Relaxed point defects in Hf3Al3C (Fd-3m)

Each is one defect in a periodic cell, named by the atoms that it adds and removes. Nearby atoms may have rearranged, and its site needn't be the most stable one. Unless it was free, the lattice is the bulk crystal's, which may come from another functional.

One interstitial H atom (Al24C8HHf24), relaxed in r2SCAN with the lattice free:
57
Lattice="-6.119 0 6.119 6.119 0 6.119 0 12.2453 0" pbc="T T T"
Al 0.471 2.567 0.486
Hf 1.517 5.382 1.532
Hf -0.736 7.64 1.533
Hf 1.517 9.911 1.532
Hf -1.542 10.701 2.331
Al 0.468 0.467 2.581
Al 2.563 2.567 2.577
Al -0.013 3.047 3.061
C 3.048 6.11 3.062
C -0.007 9.168 3.056
Al 3.045 12.231 3.06
Al -2.587 3.532 3.546
Al -0.497 5.625 3.546
Al 3.532 9.652 3.546
Hf 1.516 7.64 3.784
Hf -1.542 0.723 4.591
Hf 4.577 2.312 4.591
Hf 2.325 4.579 4.591
Hf 4.577 6.846 4.591
Hf -1.542 8.435 4.591
Hf -3.802 10.701 4.591
H -1.542 10.701 4.591
Hf 0.718 10.701 4.591
Hf 1.516 1.517 5.398
Hf -4.6 7.64 5.398
Al -0.497 3.532 5.636
Al -2.587 5.625 5.636
Al 5.622 9.652 5.636
Al 3.532 11.751 5.636
Al -3.072 3.047 6.121
C 3.048 3.047 6.12
Al -0.013 6.111 6.121
C 6.106 6.11 6.12
C -3.077 9.168 6.126
Al 3.045 9.172 6.123
C -0.007 12.235 6.126
Al 6.108 12.231 6.123
Al -3.552 0.467 6.601
Al 2.563 6.591 6.605
Al 0.468 8.691 6.601
Hf 4.577 4.579 6.842
Hf -1.542 10.701 6.851
Hf -0.736 1.517 7.649
Hf -2.349 7.64 7.649
Hf 3.77 1.517 7.652
Hf 1.517 3.776 7.651
Hf 1.517 11.492 7.651
Hf -1.542 4.579 8.459
Al 0.471 6.591 8.696
Al 2.567 8.691 8.7
C -0.013 3.047 9.181
Al 3.047 6.111 9.18
Al -0.011 9.172 9.179
C 3.042 12.235 9.175
Al -0.497 11.751 9.665
Hf 1.519 1.517 9.903
Hf 0.709 4.579 10.71

One Al vacancy (Al23C8Hf24), relaxed in r2SCAN:
55
Lattice="6.1207 0 6.1207 0 -6.1207 -6.1207 18.3622 18.3622 12.2414" pbc="T T T"
Al 2.556 -3.565 -3.585
Al 0 -3.06 -3.06
Hf 4.552 -3.762 -1.584
Hf 2.359 -1.569 -1.584
Hf 7.637 1.516 -0.705
C 3.06 -3.06 0
C 6.093 -0.028 0.024
Al 6.536 -3.735 0.436
Al 2.385 0.416 0.436
Hf 4.568 -1.553 0.754
Hf 7.639 -0.746 1.54
Hf 5.375 1.519 1.54
Hf 9.928 1.532 1.516
Hf 7.652 3.807 1.516
C 9.183 -0.006 3.037
C 6.115 3.062 3.037
Al 3.06 0 3.06
Al 9.181 6.121 3.06
Al 9.675 3.555 3.533
Al 11.759 5.638 3.535
Al 5.685 -0.436 3.715
Hf 7.687 1.566 3.727
Hf 13.773 7.652 3.826
Hf 10.69 0.703 4.597
Hf 6.823 4.569 4.597
Al 11.741 3.535 5.639
Al 9.656 5.621 5.639
Al 9.14 3.02 6.094
Al 12.241 6.121 6.121
C 9.181 9.181 6.121
Al 15.343 9.222 6.148
Al 14.827 6.621 6.602
Al 12.741 8.706 6.602
Hf 17.66 7.672 7.645
Hf 13.793 11.539 7.645
Hf 10.71 4.59 8.416
Hf 16.796 10.675 8.514
Al 18.798 12.677 8.527
Al 12.724 6.603 8.707
Al 14.808 8.687 8.709
Al 12.241 9.181 9.181
C 18.368 9.18 9.204
C 15.3 12.247 9.204
Hf 16.83 8.435 10.725
Hf 14.555 10.71 10.725
Hf 19.108 10.723 10.702
Hf 16.844 12.987 10.702
Hf 19.915 13.794 11.487
Al 22.097 11.826 11.806
Al 17.946 15.977 11.806
C 18.39 12.269 12.218
Hf 16.846 10.725 12.946
Hf 22.124 13.81 13.826
Hf 19.931 16.004 13.826
Al 21.927 15.806 15.826
